Relaxed structures: P-62m Pt2Ge(10-10) on Pnnm PtO2(100)

3 cells of Pt2Ge(10-10) on 5 of PtO2(100), with [1-213] along [012]; the film is strained by +2.3% and −2.3% in the plane and +0.1% along its normal. The learned potential PET-MAD placed the film on the substrate, for up to three pairs of terminations. DFT then relaxed up to 6 Å on each side of the interface, with the rest of the substrate held and the rest of the film rigid, and the same atoms of each slab alone.

The interface (18 Ge, 100 O and 86 Pt atoms), relaxed in r2SCAN+rVV10:
204
Lattice="-6.3087 4.5249 0 -3.1543 -9.0497 0 0 0 48" pbc="T T F"
O -3.154 -7.605 7.311
O -6.309 -3.081 7.311
O -3.154 -3.081 7.311
O -6.309 1.444 7.311
O -3.154 1.444 7.311
Pt -4.734 -6.779 8.156
Pt -7.889 -2.254 8.156
Pt -4.734 -2.254 8.156
Pt -1.58 -2.254 8.156
Pt -4.734 2.271 8.156
O -6.31 -5.677 8.774
O -3.156 -5.677 8.774
O -6.31 -1.152 8.774
O -3.156 -1.152 8.774
O -6.31 3.373 8.774
O -7.885 -3.425 9.749
O -4.73 -3.425 9.749
O -1.576 -3.425 9.749
O -4.73 1.1 9.749
O -1.576 1.1 9.749
Pt -6.308 -4.525 10.39
Pt -3.154 -4.526 10.39
Pt -6.308 -0.001 10.39
Pt -3.154 -0.001 10.39
Pt -6.308 4.524 10.39
O -7.885 -5.605 11.042
O -4.73 -5.605 11.042
O -7.885 -1.08 11.042
O -4.73 -1.08 11.042
O -1.576 -1.08 11.042
O -3.153 -7.861 12.004
O -6.307 -3.336 12.004
O -3.153 -3.336 12.004
O -6.307 1.189 12.004
O -3.153 1.189 12.004
Pt -4.731 -6.787 12.649
Pt -7.886 -2.262 12.649
Pt -4.732 -2.262 12.649
Pt -1.577 -2.262 12.649
Pt -4.731 2.262 12.649
O -6.309 -5.703 13.278
O -3.154 -5.703 13.278
O -6.309 -1.178 13.278
O -3.154 -1.178 13.278
O -6.309 3.347 13.278
O -7.886 -3.44 14.27
O -4.731 -3.44 14.27
O -1.577 -3.44 14.27
O -4.731 1.085 14.27
O -1.577 1.085 14.27
Pt -6.309 -4.525 14.9
Pt -3.154 -4.525 14.9
Pt -6.309 0 14.9
Pt -3.154 0 14.9
Pt 0 0 14.9
O -7.886 -5.609 15.529
O -4.731 -5.609 15.529
O -7.886 -1.085 15.529
O -4.732 -1.085 15.529
O -1.577 -1.085 15.529
O -3.154 -7.872 16.521
O -6.309 -3.347 16.521
O -3.154 -3.347 16.521
O -6.309 1.178 16.521
O -3.154 1.178 16.521
Pt -4.731 -6.787 17.15
Pt -7.886 -2.262 17.15
Pt -4.732 -2.262 17.15
Pt -1.577 -2.262 17.15
Pt -4.731 2.262 17.15
O -6.309 -5.703 17.779
O -3.154 -5.703 17.779
O -6.309 -1.178 17.779
O -3.154 -1.178 17.779
O -6.309 3.347 17.779
O -7.886 -3.44 18.772
O -4.731 -3.44 18.772
O -1.577 -3.44 18.772
O -4.731 1.085 18.772
O -1.577 1.085 18.772
Pt -6.309 -4.525 19.401
Pt -3.154 -4.525 19.401
Pt -6.309 0 19.401
Pt -3.154 0 19.401
Pt 0 0 19.401
O -7.886 -5.609 20.03
O -4.731 -5.609 20.03
O -7.886 -1.085 20.03
O -4.732 -1.085 20.03
O -1.577 -1.085 20.03
O -3.154 -7.872 21.023
O -6.309 -3.347 21.023
O -3.154 -3.347 21.023
O -6.309 1.178 21.023
O -3.154 1.178 21.023
Pt -4.731 -6.787 21.652
Pt -7.886 -2.262 21.652
Pt -4.732 -2.262 21.652
Pt -1.577 -2.262 21.652
Pt -4.731 2.262 21.652
O -6.309 -5.703 22.281
O -3.154 -5.703 22.281
O -6.309 -1.178 22.281
O -3.154 -1.178 22.281
O -6.309 3.347 22.281
O -7.886 -3.44 23.273
O -4.731 -3.44 23.273
O -1.577 -3.44 23.273
O -4.731 1.085 23.273
O -1.577 1.085 23.273
Pt -6.31 -4.521 23.894
Pt -3.159 -4.518 23.894
Pt -6.307 0.003 23.895
Pt -3.155 -0.002 23.895
Pt -0.002 0 23.897
O -7.891 -5.611 24.504
O -4.731 -5.613 24.49
O -7.889 -1.082 24.494
O -4.731 -1.082 24.523
O -1.583 -1.091 24.515
O -3.145 -7.87 25.508
O -3.174 -3.351 25.52
O -6.309 -3.328 25.503
O -6.319 1.175 25.507
O -3.161 1.173 25.505
Pt -4.735 -6.778 26.103
Pt -1.592 -2.262 26.14
Pt -7.878 -2.221 26.102
Pt -4.738 -2.247 26.15
Pt -4.745 2.265 26.113
O -6.311 -5.714 26.701
O -3.158 -5.72 26.753
O -6.318 -1.172 26.783
O -3.153 -1.2 26.788
O -6.335 3.288 26.779
O -4.738 -7.864 27.776
O -7.832 -3.366 27.766
O -4.752 -3.364 27.817
O -4.729 1.173 27.786
O -1.57 -3.315 27.852
Pt -3.14 -8.928 28.394
Pt -6.293 -4.544 28.417
Pt -3.165 -4.412 28.428
Pt -6.294 0.136 28.475
Pt -3.13 0.148 28.458
O -4.695 -5.578 29.008
O -4.71 -0.954 29.047
O -7.964 -5.537 29.106
O -7.963 -0.971 29.213
O -1.557 -0.892 29.229
Ge -8.338 -2.676 29.718
Pt -5.497 2.086 30.48
Ge -4.887 -1.859 30.597
Pt -2.829 -3.144 30.733
Pt -6.478 -3.578 30.853
Pt -4.431 -5.355 31.018
Pt -2.925 1.421 30.955
Ge -1.565 -0.616 31.057
Pt -6.561 -0.114 31.597
Pt -3.368 -7.784 31.742
Pt -3.812 -0.787 32.48
Pt -7.882 -5.189 32.669
Ge -2.533 -4.791 32.703
Pt -1.326 -2.258 32.812
Ge -5.117 1.386 32.823
Ge -5.386 -6.334 32.987
Pt -4.771 -3.467 32.986
Pt -7.462 -2.352 33.043
Pt -3.417 -6.324 34.621
Pt -6.525 -0.126 34.6
Pt -3.348 1.157 34.602
Ge -8.533 -4.003 34.749
Ge -2.219 -1.039 34.755
Pt -2.829 -3.537 34.937
Ge -5.466 -2.343 34.89
Pt -6.061 -5.055 34.989
Pt -6 2.581 35.002
Pt -7.488 -2.248 36.374
Pt -4.333 -0.739 36.374
Pt -1.179 0.769 36.374
Ge -4.492 -5.826 36.766
Ge -7.646 0.207 36.766
Ge -4.492 1.716 36.766
Pt -7.99 -4.936 37.069
Pt -4.836 -3.427 37.069
Pt -1.682 -1.919 37.069
Pt -3.072 -6.781 38.471
Pt -6.226 -0.748 38.471
Pt -3.072 0.76 38.471
Ge -6.906 -3.228 38.707
Ge -3.751 -1.72 38.707
Ge -0.597 -0.211 38.707
Pt -5.738 -5.492 38.959
Pt -2.584 -3.984 38.959
Pt -5.738 2.049 38.959
Pt -8.175 -4.584 40.336
Pt -5.021 -3.076 40.336
Pt -1.866 -1.567 40.336
Pt -4.581 -7.767 40.645
Pt -7.736 -1.733 40.645
Pt -4.581 -0.225 40.645
Ge -3.824 -5.382 40.681
Ge -6.978 0.651 40.681
Ge -3.824 2.159 40.681

The strained slab of P-62m Pt2Ge(10-10) alone (18 Ge and 36 Pt atoms), relaxed in r2SCAN+rVV10:
54
Lattice="-6.3087 4.5249 0 -3.1543 -9.0497 0 0 0 23.04" pbc="T T F"
Pt -6.222 -4.725 6.606
Ge -8.626 -3.811 6.619
Pt -3.065 -3.221 6.604
Ge -5.466 -2.302 6.624
Ge -2.328 -0.796 6.625
Pt -6.23 2.818 6.608
Pt -3.539 -6.059 7.013
Pt -6.689 -0.025 7.014
Pt -3.544 1.481 7.018
Pt -7.394 -2.407 8.361
Pt -4.244 -0.897 8.38
Pt -1.085 0.609 8.359
Ge -5.44 -6.202 8.605
Ge -2.285 -4.695 8.606
Ge -5.444 1.342 8.61
Pt -7.935 -5.189 8.721
Pt -4.779 -3.681 8.722
Pt -1.629 -2.172 8.724
Pt -3.426 -6.348 10.327
Pt -6.58 -0.314 10.329
Pt -3.424 1.197 10.33
Ge -8.666 -4.009 10.632
Ge -5.513 -2.501 10.632
Ge -2.36 -0.992 10.633
Pt -6.066 -5.12 10.799
Pt -2.912 -3.614 10.8
Pt -6.067 2.423 10.801
Pt -7.523 -2.331 12.156
Pt -4.368 -0.822 12.156
Pt -1.214 0.686 12.156
Ge -4.527 -5.909 12.547
Ge -7.681 0.124 12.547
Ge -4.527 1.633 12.547
Pt -8.026 -5.019 12.85
Pt -4.871 -3.51 12.85
Pt -1.717 -2.002 12.85
Pt -3.107 -6.864 14.252
Pt -6.261 -0.831 14.252
Pt -3.107 0.677 14.252
Ge -6.941 -3.311 14.488
Ge -3.787 -1.803 14.488
Ge -0.632 -0.294 14.488
Pt -5.773 -5.575 14.74
Pt -2.619 -4.067 14.74
Pt -5.773 1.966 14.74
Pt -8.21 -4.667 16.117
Pt -5.056 -3.159 16.117
Pt -1.901 -1.65 16.117
Pt -4.616 -7.85 16.427
Pt -7.771 -1.816 16.427
Pt -4.616 -0.308 16.427
Ge -3.859 -5.465 16.462
Ge -7.013 0.568 16.462
Ge -3.859 2.076 16.462
